Relaxed structures: F-43m SiC(110) on Fm-3m BaS(100)

3 cells of SiC(110) on 2 of BaS(100), with [001] along [011]; the film is strained by +3.8% and −2.1% in the plane and −0.8% along its normal. The learned potential PET-MAD placed the film on the substrate, for up to three pairs of terminations. DFT then relaxed up to 6 Å on each side of the interface, with the rest of the substrate held and the rest of the film rigid, and the same atoms of each slab alone.

The strained slab of F-43m SiC(110) alone (36 C and 36 Si atoms), relaxed in r2SCAN+rVV10:
72
Lattice="4.517 0 0 0 9.034 0 0 0 30.24" pbc="T T F"
C 0.681 1.499 6.768
C 0.681 4.511 6.768
C 0.682 7.522 6.767
Si 1.565 3.005 6.987
Si 1.565 6.016 6.987
Si 1.565 9.028 6.987
Si 4.031 1.499 8.196
C 2.926 3.005 8.234
Si 4.031 4.511 8.196
C 2.926 6.017 8.235
Si 4.032 7.522 8.195
C 2.926 9.027 8.234
C 0.623 1.499 9.779
Si 1.757 3.005 9.793
C 0.623 4.511 9.779
Si 1.757 6.017 9.793
C 0.622 7.522 9.779
Si 1.757 9.027 9.792
Si 4.029 1.5 11.3
C 2.894 3.006 11.304
Si 4.029 4.512 11.3
C 2.894 6.018 11.304
Si 4.029 7.523 11.3
C 2.894 9.028 11.304
C 0.632 1.501 12.831
Si 1.766 3.006 12.831
C 0.632 4.512 12.831
Si 1.766 6.018 12.831
C 0.632 7.523 12.831
Si 1.766 9.029 12.831
Si 4.025 1.501 14.357
C 2.89 3.006 14.357
Si 4.025 4.512 14.357
C 2.89 6.018 14.357
Si 4.025 7.523 14.357
C 2.89 9.029 14.357
C 0.632 1.501 15.883
Si 1.766 3.006 15.883
C 0.632 4.512 15.883
Si 1.766 6.018 15.883
C 0.632 7.523 15.883
Si 1.766 9.029 15.883
Si 4.025 1.501 17.409
C 2.89 3.006 17.408
Si 4.025 4.512 17.409
C 2.89 6.018 17.408
Si 4.025 7.523 17.409
C 2.89 9.029 17.408
C 0.636 1.5 18.93
Si 1.77 3.006 18.933
C 0.636 4.512 18.93
Si 1.77 6.018 18.933
C 0.636 7.523 18.93
Si 1.77 9.029 18.933
Si 4.022 1.499 20.432
Si 4.022 4.51 20.432
Si 4.022 7.521 20.432
C 2.887 3.005 20.459
C 2.887 6.016 20.459
C 2.887 9.027 20.459
C 0.66 1.498 21.997
Si 1.766 3.003 22.034
C 0.66 4.509 21.997
Si 1.766 6.014 22.034
C 0.66 7.521 21.997
Si 1.766 9.026 22.034
Si 3.799 1.498 23.226
Si 3.799 4.509 23.226
Si 3.799 7.52 23.226
C 2.935 3.002 23.466
C 2.935 6.014 23.466
C 2.935 9.025 23.466
